Relaxed crystal structures

Cs2KMoCl6 (Fm-3m), relaxed in r2SCAN+U+rVV10:
{"group": "Fm-3m", "cell": {"a": 10.755}, "sites": [["Cs", "8c", 0.25, 0.25, 0.25], ["K", "4a", 0, 0, 0], ["Mo", "4b", 0.5, 0.5, 0.5], ["Cl", "24e", 0.271, 0, 0]]}

Cs3Mo2Cl9 (P63/mmc), relaxed in r2SCAN+U+rVV10:
{"group": "P6_3/mmc", "cell": {"a": 7.224, "c": 18.075}, "sites": [["Cs", "2b", 0, 0, 0.25], ["Cs", "4f", "1/3", "2/3", 0.0747], ["Mo", "4f", "1/3", "2/3", 0.8381], ["Cl", "6h", 0.5072, 0.0144, 0.25], ["Cl", "12k", 0.8275, 0.655, 0.089]]}

K3Mo2Cl9 (P63/m), relaxed in r2SCAN+U+rVV10:
{"group": "P6_3/m", "cell": {"a": 6.969, "c": 17.639}, "sites": [["K", "2a", 0, 0, 0.25], ["K", "4f", "1/3", "2/3", 0.561], ["Mo", "4f", "1/3", "2/3", 0.3384], ["Cl", "6h", 0.4574, 0.4621, 0.25], ["Cl", "12i", 0.1245, 0.3379, 0.4132]]}

MoBrCl2 (R-3c), relaxed in r2SCAN+U+rVV10:
{"group": "R-3c", "cell": {"a": 6.385, "c": 54.487}, "sites": [["Mo", "6b", 0, 0, 0], ["Mo", "12c", 0, 0, 0.057], ["Cl", "36f", 0.6999, 1.0041, 0.0284], ["Br", "18e", 0.6831, 0, 0.25]]}

WMoCl6 (R32), relaxed in r2SCAN+U+rVV10:
{"group": "R32", "cell": {"a": 6.145, "c": 35.87}, "sites": [["W", "6c", 0, 0, 0.0426], ["Mo", "6c", 0, 0, 0.1292], ["Cl", "9d", 0.315, 0, 0], ["Cl", "18f", 0.6862, -0.0027, 0.0857], ["Cl", "9e", 0.323, 0, 0.5]]}

CsWMoCl7 (P21), relaxed in r2SCAN+U+rVV10:
{"group": "P2_1", "cell": {"a": 7.323, "b": 6.207, "c": 11.552, "beta": 89.77}, "sites": [["Cs", "2a", 0.6026, 0, 0.2504], ["Mo", "2a", 0.1152, 0.6592, 0.1134], ["W", "2a", 0.1144, 0.6585, 0.3864], ["Cl", "2a", 0.1096, 0.9703, 0.2507], ["Cl", "2a", 0.3438, 0.5037, 0.25], ["Cl", "2a", 0.8809, 0.5055, 0.2509], ["Cl", "2a", 0.1359, 0.3183, 0.0011], ["Cl", "2a", 0.1362, 0.3179, 0.4982], ["Cl", "2a", 0.3521, 0.8156, -0.001], ["Cl", "2a", 0.3513, 0.8141, 0.5006]]}

MoReCl7 (P2/c), relaxed in r2SCAN+U+rVV10:
{"group": "P2/c", "cell": {"a": 11.646, "b": 6.227, "c": 12.024, "beta": 101.83}, "sites": [["Mo", "4g", 0.0396, 0.2532, 0.0765], ["Re", "4g", 0.3974, 0.2543, 0.2859], ["Cl", "4g", 0.1412, 0.5801, 0.0323], ["Cl", "4g", 0.9319, 0.9205, 0.1016], ["Cl", "2e", 0, 0.4243, 0.25], ["Cl", "4g", 0.2245, 0.0769, 0.1793], ["Cl", "4g", 0.2985, 0.5587, 0.3111], ["Cl", "4g", 0.3599, 0.1008, 0.4457], ["Cl", "2f", 0.5, 0.9307, 0.25], ["Cl", "4g", 0.427, 0.4013, 0.1059]]}

MoReCl7 (P21/c), relaxed in r2SCAN+U+rVV10:
{"group": "P2_1/n", "cell": {"a": 6.639, "b": 6.143, "c": 21.125, "beta": 91.79}, "sites": [["Mo", "4e", 0.3441, 0.2555, 0.1805], ["Re", "4e", 0.7266, 0.259, 0.1028], ["Cl", "4e", 0.1755, 0.5975, 0.2123], ["Cl", "4e", 0.0256, 0.078, 0.1427], ["Cl", "4e", 0.5359, 0.9451, 0.1411], ["Cl", "4e", 0.6756, 0.4083, 0.209], ["Cl", "4e", 0.4058, 0.4121, 0.0749], ["Cl", "4e", 0.8932, 0.5628, 0.0741], ["Cl", "4e", 0.7548, 0.0989, 0.0072]]}

MoTcCl7 (P21/c), relaxed in r2SCAN+U+rVV10:
{"group": "P2_1/n", "cell": {"a": 6.67, "b": 6.134, "c": 21.117, "beta": 91.88}, "sites": [["Mo", "4e", 0.3437, 0.256, 0.1809], ["Tc", "4e", 0.7312, 0.2597, 0.1015], ["Cl", "4e", 0.1752, 0.5986, 0.2119], ["Cl", "4e", 0.0278, 0.0779, 0.1425], ["Cl", "4e", 0.5372, 0.9477, 0.1413], ["Cl", "4e", 0.6746, 0.4084, 0.2083], ["Cl", "4e", 0.4086, 0.4116, 0.0752], ["Cl", "4e", 0.8946, 0.5634, 0.0734], ["Cl", "4e", 0.7557, 0.0983, 0.0066]]}

RuMoCl6 (R32), relaxed in r2SCAN+U+rVV10:
{"group": "R32", "cell": {"a": 6.089, "c": 34.832}, "sites": [["Ru", "6c", 0, 0, 0.0408], ["Mo", "6c", 0, 0, 0.1278], ["Cl", "9d", 0.3066, 0, 0], ["Cl", "18f", 0.6894, -0.0017, 0.0823], ["Cl", "9e", 0.3204, 0, 0.5]]}

CsW2Mo2Cl13 (C2), relaxed in r2SCAN+U+rVV10:
{"group": "C2", "cell": {"a": 15.978, "b": 6.182, "c": 9.415, "beta": 87.46}, "sites": [["Cs", "2b", 0, 0.66, 0.5], ["W", "4c", 0.9266, 0.0111, 0.1086], ["Mo", "4c", 0.7757, 0.0058, 0.3348], ["Cl", "2a", 0, 0.3244, 0], ["Cl", "4c", 0.0676, 0.8523, 0.1318], ["Cl", "4c", 0.853, 0.6968, 0.2191], ["Cl", "4c", 0.9229, 0.1596, 0.3519], ["Cl", "4c", 0.7856, 0.1651, 0.0921], ["Cl", "4c", 0.711, 0.3491, 0.4239], ["Cl", "4c", 0.6417, 0.8542, 0.3019]]}

Os2WMo2Cl15 (R32), relaxed in r2SCAN+U+rVV10:
{"group": "R32", "cell": {"a": 6.133, "c": 88.628}, "sites": [["Os", "6c", 0, 0, 0.0173], ["Os", "6c", 0, 0, 0.0466], ["Mo", "6c", 0, 0, 0.0819], ["W", "6c", 0, 0, 0.1164], ["Mo", "6c", 0, 0, 0.1514], ["Cl", "9d", 0.2987, 0, 0], ["Cl", "18f", 0.6806, 0.0001, 0.0319], ["Cl", "18f", 0.3035, -0.0002, 0.0635], ["Cl", "18f", 0.6846, 0.0007, 0.0992], ["Cl", "18f", 0.3116, -0.0027, 0.1338], ["Cl", "9e", 0.6773, 0, 0.5]]}

MoReCl7 (P21/c), relaxed in r2SCAN+U+rVV10:
{"group": "P2_1/n", "cell": {"a": 6.729, "b": 6.147, "c": 21.226, "beta": 92.64}, "sites": [["Mo", "4e", 0.3381, 0.261, 0.1816], ["Re", "4e", 0.7356, 0.2618, 0.1012], ["Cl", "4e", 0.1753, 0.6046, 0.2116], ["Cl", "4e", 0.0255, 0.0777, 0.1428], ["Cl", "4e", 0.5364, 0.9573, 0.1413], ["Cl", "4e", 0.6738, 0.4098, 0.2068], ["Cl", "4e", 0.4117, 0.4114, 0.0761], ["Cl", "4e", 0.8952, 0.5673, 0.0733], ["Cl", "4e", 0.7542, 0.0984, 0.0065]]}
